Relaxed structures: amorphous Si76Ba17B7 oxide

A learned potential made each cell by melting and quenching, and DFT then relaxed it at 0 K.

A cell of the glass, with its volume free (B2Ba6O63Si27), relaxed in r2SCAN+rVV10:
98
Lattice="11.5249 0 0 0 11.5249 0 0 0 11.5249" pbc="T T T"
O 5.22 8.324 0.044
O 6.657 0.855 0.146
O 7.869 7.552 0.192
Si 1.732 8.845 0.24
O 7.146 10.094 0.228
Si 6.756 8.541 0.629
O 0.731 10.137 0.644
Si 11.242 4.614 0.971
O 10.291 3.29 1.304
Si 6.771 4.428 1.324
O 10.328 5.944 1.426
O 2.445 8.122 1.472
Si 7.303 1.333 1.552
O 7.162 2.908 1.608
O 8.88 1.03 1.728
O 11.432 0.964 1.819
O 1.098 4.564 1.768
O 5.312 4.64 2.026
Si 0.331 10.923 1.992
O 7.863 5.261 2.149
Si 10.162 1.925 2.151
O 6.436 8.605 2.263
Si 9.198 6.017 2.55
O 10.63 10.149 2.718
O 6.489 0.674 2.785
O 8.775 7.51 2.932
O 1.686 11.026 2.876
Si 7.488 8.318 3.451
O 4.143 0.008 3.626
Si 5.031 4.235 3.61
Ba 3.64 7.691 3.565
O 10.027 2.336 3.746
O 4.931 2.6 3.771
Si 5.385 1.047 3.902
O 9.886 5.424 3.911
O 8.251 9.645 3.994
O 3.751 5.049 4.057
Si 9.881 9.806 4.105
Si 2.623 11.322 4.127
Ba 1.349 4.577 4.427
O 6.369 4.761 4.419
O 6.559 7.483 4.525
O 1.332 7.109 4.65
O 10.557 8.52 4.772
O 2.265 1.108 4.981
O 2.432 10.006 5.063
O 10.137 11.038 5.122
Si 10.146 2.517 5.347
O 5.967 0.707 5.364
Si 6.644 6.054 5.35
Si 9.626 5.522 5.514
Si 0.151 7.654 5.551
O 0.19 2.344 5.707
O 8.157 6.018 5.916
O 9.791 3.976 5.957
O 10.745 6.458 6.205
Si 1.455 1.522 6.316
O 9.245 1.567 6.286
O 5.552 6.063 6.523
Si 2.243 9.325 6.527
Si 9.373 11.473 6.482
O 3.588 8.312 6.588
O 7.914 10.821 6.568
O 0.813 8.626 6.731
Si 6.446 11.485 6.711
O 5.481 10.211 6.996
O 0.843 0.219 7.053
O 2.436 2.422 7.218
O 5.699 3.449 7.249
O 0.949 4.559 7.287
Si 5.144 4.931 7.638
Si 4.308 9.353 7.65
O 2.896 10.258 7.743
O 3.541 4.894 7.785
O 10.206 11.154 7.824
O 6.499 0.995 7.921
Si 2.216 3.93 8.003
B 11.394 0.32 8.103
Si 5.974 2.416 8.539
Ba 10.583 3.571 8.921
O 5.903 5.39 8.999
O 0.077 1.087 9.144
O 4.678 8.748 9.079
O 7.26 3.121 9.3
O 4.7 2.241 9.435
O 8.635 5.335 9.46
O 2.024 3.586 9.556
Si 7.207 4.713 9.755
Ba 2.652 1.043 9.885
Ba 10.014 7.254 10.461
Si 4.473 9.353 10.58
O 5.176 10.841 10.638
O 1.013 7.809 10.79
O 11.395 4.887 10.929
O 2.929 9.66 10.891
Ba 2.46 5.58 11.191
O 6.714 4.783 11.311
B 6.342 11.104 11.333

A cell of the glass, with its volume free (B2Ba6O63Si27), relaxed in r2SCAN+rVV10:
98
Lattice="11.5364 0 0 0 11.5364 0 0 0 11.5364" pbc="T T T"
O 1.079 8.11 0.316
O 3.578 4.155 0.506
Si 4.512 8.218 0.473
O 3.149 9.167 0.564
O 10.942 6.066 0.787
O 8.308 5.42 0.851
Si 9.362 6.573 0.964
O 8.131 1.077 1.577
Ba 7.411 9.896 1.671
Ba 5.66 4.678 1.856
O 5.258 8.146 1.865
Ba 2.317 2.774 2.208
O 9.296 7.355 2.408
O 4.767 2.213 2.614
O 5.524 11.106 2.713
O 2.918 5.102 2.869
Si 8.292 1.544 3.087
O 8.963 3.068 3.156
Si 5.382 1.006 3.454
Ba 3.775 9.449 3.513
O 10.361 5.251 3.645
Si 10.165 6.871 3.724
O 0.022 7.679 3.651
O 9.414 0.647 3.882
O 6.906 1.473 3.963
Si 3.23 5.784 4.238
O 4.854 6.181 4.198
Si 9.777 3.89 4.3
O 2.488 7.238 4.446
O 6.746 8.001 4.453
O 8.658 9.849 4.531
O 2.546 2.712 4.642
O 4.384 0.564 4.765
O 10.953 2.96 5.004
O 9.239 7.31 4.991
Si 0.987 7.664 5.006
Si 9.382 11.202 5.147
Si 8.139 8.458 5.188
Si 5.758 6.965 5.272
O 1.24 9.264 5.308
O 8.753 4.313 5.477
B 2.397 3.613 5.555
O 2.956 4.913 5.603
O 10.873 10.93 5.666
O 1.921 0.137 5.973
O 0.304 6.703 6.029
Si 3.562 0.124 6.085
O 6.652 5.951 6.133
O 3.864 10.057 6.24
Si 0.791 10.513 6.239
O 4.837 7.796 6.257
O 8.477 0.224 6.355
Si 11.523 2.965 6.554
O 1.525 3.411 6.671
O 7.769 8.755 6.719
Si 9.056 4.12 7.057
Si 3.832 8.693 7.177
O 10.661 4.17 7.279
O 4.076 0.854 7.423
O 8.443 2.686 7.435
O 11.229 1.654 7.452
O 2.493 7.967 7.478
Si 8.205 1.11 7.673
Si 6.816 5.696 7.726
O 0.663 10.159 7.823
O 8.356 5.238 7.965
Ba 1.472 5.788 7.985
O 6.657 0.975 8.064
O 5.82 4.528 8.142
Si 7.641 8.386 8.276
O 6.66 7.11 8.511
Si 5.143 1.051 8.62
O 4.57 9.088 8.562
O 9.118 7.984 8.742
O 9.239 0.704 8.866
Si 10.722 1.477 9.035
O 7.077 9.666 9.09
O 4.771 2.433 9.321
Si 0.461 10.374 9.415
Si 5.186 3.991 9.558
O 3.796 4.91 9.59
Si 5.525 9.824 9.588
O 0.228 0.401 9.701
O 5.094 11.377 9.722
O 10.582 2.773 9.909
O 11.247 7.014 9.918
Si 10.048 8.128 10.02
O 10.694 9.598 10.006
O 1.732 9.857 10.316
O 6.189 4.139 10.773
O 1.693 5.7 10.914
O 5.513 9.075 11.025
Si 3.296 5.356 11.083
Ba 8.526 3.081 11.312
Si 0.503 6.69 11.327
O 4.063 6.773 11.427
O 9.226 7.842 11.406
B 1.971 9.05 11.389

A cell of the glass, with its volume free (B4Ba6O66Si27), relaxed in r2SCAN+rVV10:
103
Lattice="11.5643 0 0 0 11.5643 0 0 0 11.5643" pbc="T T T"
O 8.255 3.117 0.003
Si 8.779 1.605 0.125
O 1.389 1.599 0.246
Si 6.942 4.038 0.294
O 0.602 4.99 0.367
O 10.303 1.496 0.65
O 7.71 0.906 1.131
O 5.791 3.244 1.089
O 3.213 3.27 1.148
O 9.128 10.305 1.129
O 7.417 5.29 1.194
Si 0.187 1.526 1.369
Ba 2.324 10.068 1.512
O 8.877 7.53 1.641
Si 11.56 4.582 1.78
O 10.019 5.024 1.783
O 4.559 9.079 1.82
Si 8.684 5.994 1.901
Si 8.105 11.153 1.979
O 0.187 3.003 2.135
Si 4.538 3.442 2.13
O 0.544 0.389 2.432
O 6.863 10.193 2.427
O 1.016 8.092 2.575
O 0.959 5.308 2.88
Si 5.398 9.725 2.977
O 4.422 2.074 3.103
O 4.643 4.662 3.113
Ba 10.271 9.289 3.087
O 8.791 0.018 3.459
O 8.351 5.759 3.541
Si 0.796 6.804 3.475
O 4.678 11.126 3.508
O 6.829 1.183 3.88
O 10.746 6.818 3.91
Si 5.236 1.013 3.981
B 7.988 0.645 4.408
O 5.518 8.817 4.352
Ba 1.266 2.305 4.536
Si 9.644 5.793 4.506
O 10.363 4.358 4.736
O 1.581 6.874 4.909
Ba 6.12 5.308 5.098
O 10.355 1.898 5.437
O 4.977 1.133 5.6
O 8.328 0.694 5.714
O 1.543 9.368 5.736
Si 9.643 3.331 5.825
O 8.076 3.517 5.847
O 2.631 0.189 5.93
O 9.047 6.393 5.896
Si 5.664 9.055 5.959
O 0.133 0.058 6.106
Si 1.135 7.841 6.116
O 7.146 9.67 6.158
Si 10.018 0.435 6.253
O 11.102 7.906 6.342
O 9.671 10.33 6.282
O 2.526 3.347 6.484
O 4.619 10.172 6.526
Si 1.44 10.795 6.495
Si 4.133 0.152 6.574
O 5.564 7.597 6.663
B 3.723 3.556 6.787
O 4.951 3.774 6.997
Si 9.854 7.19 7.07
Si 8.414 9.738 7.132
O 10.383 3.677 7.243
O 1.776 7.31 7.484
O 8.845 8.276 7.667
O 9.908 0.863 7.86
Ba 6.942 2.228 7.941
O 4.165 0.8 8.046
B 6.04 7.386 8.042
O 1.807 10.545 8.066
O 6.539 6.069 8.173
O 10.394 6.154 8.162
Si 10.062 4.6 8.515
O 8.144 10.66 8.453
O 8.482 4.418 8.832
O 6.031 8.336 8.925
Si 1.455 7.527 9.05
Si 9.373 11.523 9.098
O 0.092 8.447 9.298
Si 7.412 5.548 9.473
Si 2.397 10.06 9.507
O 2.674 8.465 9.589
Si 4.508 0.625 9.683
O 11.078 4.194 9.698
O 10.416 10.445 9.693
O 1.384 6.122 9.763
B 11.53 9.707 9.843
O 6.05 0.674 9.852
O 3.662 10.817 10.099
O 8.811 0.968 10.193
O 2.064 3.656 10.287
O 8.19 6.626 10.291
O 6.439 4.558 10.39
Si 0.875 4.73 10.383
O 3.719 1.748 10.545
O 1.075 10.266 10.498
Ba 7.308 8.71 11.208
Si 2.627 2.578 11.364

A cell of the glass, with its volume free (B2Ba6O63Si27), relaxed in r2SCAN+rVV10:
98
Lattice="11.354 0 0 0 11.354 0 0 0 11.354" pbc="T T T"
Si 8.075 4.656 0.008
O 8.426 3.059 0.1
O 2.588 7.466 0.111
O 0.628 5.613 0.341
Si 2.113 9.031 0.385
O 8.858 0.487 0.534
O 4.199 0.707 0.544
O 3.148 4.975 0.692
Si 0.358 1.526 0.914
O 5.101 3.152 0.906
Si 2.015 6.153 0.898
O 0.843 11.322 0.881
O 0.615 9.019 1.043
B 0.057 10.261 1.301
O 3.146 9.761 1.418
O 1.569 2.444 1.485
O 7.732 5.219 1.543
Si 4.195 4.212 1.699
Ba 7.581 9.609 1.815
B 9.466 0.526 1.886
Si 3.962 11.144 1.869
O 10.499 1.58 1.978
O 10.246 10.459 1.954
O 5.137 5.378 2.264
O 1.941 6.671 2.396
Si 6.679 5.844 2.597
O 5.239 10.625 2.652
O 2.994 0.717 2.85
Si 2.372 2.208 2.877
O 3.427 3.466 2.92
O 6.656 7.393 2.923
O 8.592 0.528 2.975
Si 1.605 6.349 3.949
O 0.956 4.87 3.966
O 6.931 5.015 4.049
Ba 4.376 8.569 4.043
O 1.372 2.342 4.16
O 0.429 7.401 4.386
Ba 7.461 2.053 4.572
Ba 10.769 0.535 4.724
O 2.966 6.531 4.742
O 4.942 2.085 4.911
O 9.353 5.94 4.963
Si 0.957 3.678 5.074
Si 7.777 5.629 5.285
O 1.784 9.375 5.306
O 10.689 3.539 5.455
Si 0.528 8.394 5.638
O 3.647 11.1 5.688
Ba 4.168 4.487 5.771
O 10.552 9.353 5.816
Si 4.632 1 6.011
Si 9.803 4.751 6.057
O 7.005 6.768 6.083
O 8.197 4.309 6.236
O 6.074 0.207 6.278
O 1.873 3.904 6.31
O 8.078 9.774 6.438
Si 2.244 10.575 6.368
O 1.155 0.318 6.522
O 5.642 8.914 6.503
O 8.922 1.266 6.569
O 0.658 7.562 7.03
Si 6.602 10.198 6.954
Si 9.533 9.512 7.118
Si 5.956 7.407 7.165
O 4.103 1.846 7.33
O 10.378 5.508 7.344
O 4.753 6.413 7.385
O 2.643 9.668 7.671
Si 10.803 6.967 7.94
O 9.604 8.073 7.869
Si 9.507 1.018 8.032
O 9.909 10.745 8.085
O 10.828 1.961 8.227
O 6.612 7.76 8.619
O 6.572 10.351 8.565
Si 3.465 1.684 8.818
O 1.989 2.275 8.987
Si 3.213 9.943 9.142
O 3.635 0.137 9.207
O 8.584 1.329 9.347
Si 0.44 2.581 9.339
O 0.221 4.17 9.537
O 11.227 6.728 9.467
O 4.494 8.994 9.459
Si 6.158 9.087 9.528
O 4.407 2.486 9.882
Ba 4.8 6.044 9.969
O 2.095 9.668 10.264
O 6.87 4.988 10.405
Si 11.018 5.411 10.41
O 0.024 1.94 10.767
Si 8.163 1.56 10.897
O 9.506 5.325 10.915
O 6.55 1.309 10.97
O 6.658 8.974 10.99
Si 5.09 1.884 11.237

A cell of the glass, with its volume free (B2Ba6O63Si27), relaxed in r2SCAN+rVV10:
98
Lattice="11.6098 0 0 0 11.6098 0 0 0 11.6098" pbc="T T T"
Ba 10.225 9.571 0.028
O 0.137 1.541 0.341
O 8.116 4.821 0.255
O 6.841 1.21 0.399
O 5.245 4.425 0.351
Si 8.016 6.335 0.634
Si 4.287 9.679 0.916
O 4.551 8.093 1.158
O 5.643 10.476 1.246
Si 2.526 2.784 1.425
Si 0.349 5.012 1.381
O 9.266 7.086 1.44
Si 6.664 0.1 1.486
O 6.742 6.73 1.564
O 0.556 10.807 1.67
O 8.158 10.929 1.746
Si 0.432 0.883 1.805
O 1.556 3.987 1.804
O 0.873 6.498 1.837
Ba 8.97 2.771 1.912
Si 5.013 4.3 1.937
O 3.063 10.082 1.863
O 1.984 1.399 2.048
O 10.616 4.578 2.057
O 3.896 3.159 2.236
Si 5.327 7.136 2.203
O 4.495 5.757 2.45
O 6.343 3.759 2.686
O 9.498 9.262 2.699
Si 1.677 10.081 2.665
B 8.345 10.035 2.763
O 6.354 0.749 2.946
O 10.976 1.258 2.905
Si 9.456 7.619 2.978
O 1.251 8.618 3.141
Si 0.813 7.064 3.355
O 5.605 7.885 3.622
O 10.787 7.171 3.732
O 7.423 9.812 3.745
B 5.331 0.872 3.843
O 8.194 7.343 3.954
O 1.779 11.012 3.969
O 4.405 11.515 4.052
Si 6.185 3.397 4.305
Si 6.972 8.356 4.348
O 5.288 2.044 4.55
O 1.456 6.165 4.487
O 7.74 3.028 4.698
Si 3.008 11.553 4.931
Ba 2.979 3.911 5.134
O 5.447 4.542 5.065
O 2.566 1.369 5.438
Ba 11.534 1.162 5.609
O 6.798 8.46 5.945
O 3.161 10.325 5.986
Si 8.367 3.485 6.127
O 8.391 5.196 6.164
Ba 11.107 5.557 6.184
O 9.748 2.864 6.448
O 0.889 3.372 6.883
O 5.946 6.187 7.007
O 4.423 8.311 7.082
Si 5.923 7.812 7.15
O 7.137 3.543 7.312
Si 7.188 5.205 7.285
Si 3.324 9.483 7.327
O 0.452 11.389 7.589
O 11.3 7.349 7.773
O 2.009 8.729 7.852
Si 1.114 3.248 8.45
O 3.934 10.477 8.452
O 6.639 8.076 8.608
Si 0.725 8.12 8.654
O 2.472 2.396 8.779
O 7.719 5.652 8.775
O 1.378 4.792 8.953
Si 0.459 11.006 9.094
O 11.591 2.573 9.408
O 0.065 9.426 9.442
Si 6.933 6.828 9.617
O 4.539 3.63 9.705
O 1.273 7.24 9.936
Si 3.461 11.07 9.866
O 1.86 11.283 9.924
O 10.888 0.094 10.029
Si 3.49 2.376 10.006
O 5.517 6.14 10.05
O 4.201 0.919 10.068
Ba 7.295 2.935 10.178
Si 1.505 5.688 10.292
Si 10.888 1.666 10.562
Si 4.528 5.003 10.627
O 3.049 5.562 10.85
O 9.437 2.129 10.938
O 7.838 7.304 10.876
O 3.908 10.005 10.995
O 2.825 2.692 11.447
O 0.434 5.123 11.354

A cell of the glass, with its volume free (B2Ba6O63Si27), relaxed in r2SCAN+rVV10:
98
Lattice="11.405 0 0 0 11.405 0 0 0 11.405" pbc="T T T"
O 3.364 3.219 0.588
O 1.918 5.144 0.568
O 9.958 1.878 0.687
O 5.787 6.793 0.675
O 5.398 10.96 0.655
O 10.903 5.768 0.771
Ba 9.076 9.009 0.815
Si 6.573 0.626 0.864
O 2.856 10.41 0.868
B 3.024 4.485 0.991
Si 6.53 3.572 1.321
O 8.136 3.586 1.273
O 6.044 2.025 1.541
Si 4.269 10.386 1.705
O 4.535 8.763 1.849
O 7.757 11.401 1.76
Si 9.351 2.742 1.901
O 3.756 5.172 1.896
Si 5.764 7.678 2.039
Si 10.705 5.476 2.34
O 7.105 8.387 2.461
O 10.243 3.928 2.587
O 6.143 4.326 2.704
O 9.689 6.631 2.876
Ba 2.375 7.83 3.082
O 4.216 11.171 3.052
O 8.895 1.835 3.169
Si 4.751 5.102 3.201
Si 8.244 0.287 3.32
O 0.66 5.541 3.268
O 5.171 6.706 3.274
O 0.251 9.112 3.3
O 9.508 10.674 3.409
Si 10.588 9.777 4.241
O 7.123 0.204 4.412
O 4.115 4.331 4.391
Ba 4.69 1.706 4.514
Si 9.359 7.006 4.474
Ba 8.16 4.006 4.919
Si 0.524 5.375 4.905
O 7.918 6.553 4.897
O 9.659 8.556 4.928
O 3.643 8.881 5.007
O 10.462 6.018 5.235
Ba 6.39 8.78 5.23
O 0.453 3.834 5.397
O 1.794 6.232 5.458
O 11.114 10.727 5.468
O 6.235 3.024 6.073
Si 3.106 9.413 6.39
O 2.204 10.802 6.36
Si 0.682 11.324 6.619
O 0.664 1.561 6.671
Si 0.103 3.082 6.823
O 9.865 3.072 7.047
Si 1.942 6.673 7.053
O 2.219 8.257 7.153
O 4.417 9.72 7.323
Si 6.361 3.429 7.594
O 0.445 6.428 7.577
O 7.233 8.04 7.636
O 7.732 4.327 7.775
O 3.015 5.755 7.825
O 0.615 4.018 8.026
O 0.129 10.718 8.012
Ba 9.767 8.212 8.127
O 5.08 4.209 8.173
Si 9.202 3.945 8.32
O 6.732 2.131 8.488
B 0.077 5.343 8.475
O 10.01 5.326 8.492
Si 3.756 4.785 8.882
Si 4.785 9.921 8.899
O 5.822 11.159 8.896
Si 6.86 7.794 9.181
O 2.916 3.48 9.402
O 5.454 8.615 9.54
Si 6.123 1.166 9.587
O 6.5 6.224 9.571
Si 11.134 10.957 9.596
O 9.275 3.095 9.707
O 3.438 10.335 9.678
O 11.021 1.165 9.762
O 0.605 5.747 9.763
O 9.869 10.108 9.949
O 8.089 8.133 10.143
O 4.804 1.84 10.227
O 4.114 5.616 10.246
O 0.962 10.406 10.508
Si 3.344 2.428 10.567
Si 10.434 2.382 10.603
O 2.384 1.147 10.703
O 7.18 0.971 10.808
Si 5.63 5.784 10.836
Si 2.448 10.928 10.802
O 0.173 3.454 10.986
Si 0.551 5.006 11.153
O 6.03 4.292 11.387
